Relaxed crystal structures

TlTaS3 (Pnma), relaxed in PBE:
{"group": "Pnma", "cell": {"a": 9.472, "b": 3.525, "c": 14.698}, "sites": [["Tl", "4c", 0.012, 0.25, 0.1733], ["Ta", "4c", 0.3416, 0.25, 0.9305], ["S", "4c", 0.2535, 0.25, 0.7877], ["S", "4c", 0.3054, 0.25, 0.4985], ["S", "4c", 0.4774, 0.25, 0.096]]}

Tl2SiS3 (P-1), relaxed in PBE:
{"group": "P-1", "cell": {"a": 8.054, "b": 7.068, "c": 8.461, "alpha": 98.57, "beta": 113.49, "gamma": 111.87}, "sites": [["Tl", "2i", 0.31, 0.5775, 0.1029], ["Tl", "2i", 0.7869, 0.1601, 0.4823], ["Si", "2i", 0.9251, 1.036, 0.128], ["S", "2i", 0.9301, 0.328, 0.2312], ["S", "2i", 0.8021, 0.7927, 0.227], ["S", "2i", 0.2302, 0.0897, 0.1729]]}

TlYS2 (R-3m), relaxed in PBE:
{"group": "R-3m", "cell": {"a": 4.036, "c": 22.565}, "sites": [["Tl", "3a", 0, 0, 0], ["Y", "3b", 0, 0, 0.5], ["S", "6c", 0, 0, 0.2325]]}

Tl3AsS3 (R3m), relaxed in PBE:
{"group": "R3m", "cell": {"a": 9.858, "c": 7.295}, "sites": [["Tl", "9b", 0.1323, -0.1323, 0.577], ["As", "3a", 0, 0, 0.1317], ["S", "9b", 0.1207, -0.1207, -0.0031]]}

Tl3TaS4 (R3c), relaxed in PBE:
{"group": "R3c", "cell": {"a": 10.256, "c": 19.213}, "sites": [["Tl", "18b", 0.3137, 0.2896, 0.0833], ["Ta", "6a", 0, 0, -0.0318], ["S", "6a", 0, 0, 0.0875], ["S", "18b", 0.2175, 0.2074, -0.068]]}

Tl3TaS4 (P63), relaxed in PBE:
{"group": "P6_3", "cell": {"a": 10.442, "c": 6.61}, "sites": [["Tl", "6c", 0.626, 0.9535, 0.33], ["Ta", "2b", "1/3", "2/3", -0.022], ["S", "2b", "1/3", "2/3", 0.324], ["S", "6c", 0.5442, 0.8769, 0.8801]]}

Tl4SiS4 (I-4), relaxed in PBE:
{"group": "I-4", "cell": {"a": 8.889, "c": 6.67}, "sites": [["Tl", "8g", 0.3682, 0.2189, -0.1143], ["Si", "2a", 0, 0, 0], ["S", "8g", 0.2007, -0.0335, 0.1734]]}
